Relaxed point defects in LaYO3 (Pnma)

Each is one defect in a periodic cell, named by the atoms that it adds and removes. Nearby atoms may have rearranged, and its site needn't be the most stable one. Unless it was free, the lattice is the bulk crystal's, which may come from another functional.

One interstitial Co atom (CoLa16O48Y16, charge +2, atomic moments summing to 2.9 μB), loosely relaxed in r2SCAN:
81
Lattice="0 0 11.7679 -6.0896 -8.5273 5.884 6.0896 -8.5273 5.884" pbc="T T T"
Y 3.025 -4.259 2.985
La -0.244 -2.034 3.014
O 1.266 -3.516 4.13
O -1.836 -3.755 4.912
O -0.358 -6.458 5.067
Y 0.249 -4.499 5.791
La 3.385 -6.637 5.963
La -2.739 -6.264 6.01
Co -1.415 -2.489 6.342
O 0.425 -2.139 6.659
O 1.988 -8.232 6.961
O -4.257 -7.793 7.036
O 1.874 -5.131 7.063
O -1.187 -7.778 7.643
O -1.086 -4.606 7.646
O 4.966 -8.141 7.771
O 3.434 -10.749 8.137
O -2.683 -10.605 8.07
La -0.346 -10.805 8.809
Y -3.012 -8.477 8.766
La 0.275 -6.285 8.799
Y 3.092 -4.369 8.795
Y 3.05 -8.604 8.882
La -0.2 -2.275 9.086
O -3.359 -6.295 9.525
O 2.657 -6.52 9.618
O 1.149 -12.3 9.943
O -4.966 -8.914 9.888
O 1.164 -3.904 9.942
O 1.134 -9.245 9.964
O -1.847 -12.098 10.607
O -1.797 -3.571 10.589
O -1.997 -8.902 10.696
O 4.26 -9.395 10.778
O -0.374 -14.972 10.979
O -0.411 -6.382 11.036
La 2.236 -10.743 11.463
La -3.287 -10.555 11.693
Y -0.074 -8.486 11.733
Y -0.133 -12.888 11.787
La -2.791 -6.447 11.813
Y -0.028 -4.291 11.849
La 3.345 -6.319 11.866
O 0.147 -10.667 12.485
O 0.383 -2.157 12.519
O 1.855 -13.196 12.849
O -4.226 -7.977 12.937
O 1.806 -7.906 12.883
O 1.909 -4.777 12.886
O -1.241 -13.606 13.528
O 4.857 -7.733 13.498
O -1.167 -8.109 13.633
O -1.181 -4.989 13.597
O 3.536 -10.618 13.732
O -2.739 -10.75 13.977
La 0.335 -15.029 14.612
Y 3.105 -8.531 14.627
La 0.342 -6.582 14.573
Y 3.026 -12.711 14.705
Y -2.96 -4.337 14.706
La -0.339 -10.561 14.817
Y -3.061 -8.549 14.774
O -3.409 -6.435 15.531
O 2.686 -6.378 15.474
O 1.17 -8.993 15.753
O 1.256 -12.048 15.86
O -4.797 -9.307 15.955
O -1.881 -12.373 16.536
O -1.791 -9.272 16.488
O 4.249 -9.08 16.489
O -0.329 -14.921 16.875
Y 0.061 -12.789 17.595
La -3.3 -10.797 17.558
La 2.769 -10.592 17.62
Y -6.016 -8.552 17.65
Y 0.018 -16.97 17.668
Y -0.009 -8.545 17.661
O 0.356 -10.677 18.366
O 1.88 -13.42 18.813
O -1.097 -13.174 19.519
La 0.316 -14.811 20.482

One interstitial Co atom (CoLa16O48Y16, charge +4, atomic moments summing to 4.7 μB), loosely relaxed in r2SCAN:
81
Lattice="0 0 11.7679 -6.0896 -8.5273 5.884 6.0896 -8.5273 5.884" pbc="T T T"
La -0.154 -2.013 2.931
Y 2.999 -4.26 3.01
O 1.251 -3.505 4.184
O -1.801 -3.598 5.039
O -0.388 -6.44 5.061
Y 0.244 -4.533 5.833
La 3.355 -6.628 5.982
La -2.758 -6.326 6.026
Co -1.393 -2.22 6.168
O 0.315 -2.118 6.623
O 2.01 -8.27 6.957
O -4.265 -7.821 7.031
O 1.865 -5.136 7.082
O -1.186 -7.834 7.646
O -1.084 -4.704 7.677
O 4.976 -8.212 7.777
O -2.752 -10.609 8.104
O 3.478 -10.754 8.229
La -0.385 -10.814 8.78
Y -3.009 -8.474 8.78
La 0.261 -6.309 8.819
Y 3.093 -4.378 8.811
Y 3.016 -8.621 8.861
La -0.199 -2.291 9.149
O -3.366 -6.289 9.508
O 2.671 -6.548 9.63
O 1.111 -12.354 9.932
O -4.991 -8.871 9.883
O 1.136 -9.289 9.975
O 1.167 -3.93 9.956
O -1.862 -12.113 10.622
O -1.788 -3.593 10.564
O -1.99 -8.889 10.702
O 4.307 -9.394 10.91
O -0.413 -14.992 10.99
O -0.401 -6.391 11.065
La 2.082 -10.852 11.467
La -3.23 -10.553 11.704
Y -0.063 -8.482 11.74
Y -0.198 -12.932 11.805
La -2.744 -6.422 11.801
La 3.332 -6.294 11.871
Y -0.01 -4.314 11.856
O 0.069 -10.692 12.484
O 0.381 -2.166 12.454
O 1.851 -13.159 12.803
O -4.151 -7.992 12.91
O 1.824 -7.929 12.872
O 1.881 -4.799 12.93
O -1.283 -13.671 13.52
O 3.65 -10.615 13.534
O 4.882 -7.697 13.477
O -1.191 -4.998 13.599
O -1.138 -8.142 13.653
O -2.774 -10.759 13.984
La 0.314 -15.063 14.594
Y 3.128 -8.481 14.62
La 0.341 -6.594 14.573
Y 3.037 -12.755 14.687
Y -2.969 -4.348 14.677
La -0.347 -10.534 14.838
Y -3.057 -8.539 14.784
O -3.421 -6.42 15.542
O 2.71 -6.4 15.475
O 1.198 -8.98 15.751
O 1.301 -12.002 15.859
O -4.795 -9.305 15.942
O 4.288 -9.174 16.417
O -1.878 -12.356 16.542
O -1.787 -9.25 16.497
O -0.331 -14.876 16.85
Y 0.068 -12.766 17.582
La -3.29 -10.774 17.56
La 2.771 -10.608 17.611
Y -6.022 -8.552 17.615
Y 0.13 -16.81 17.681
Y -0.003 -8.54 17.655
O 0.355 -10.665 18.356
O 1.898 -13.39 18.813
O -1.1 -13.125 19.525
La 0.285 -14.748 20.529
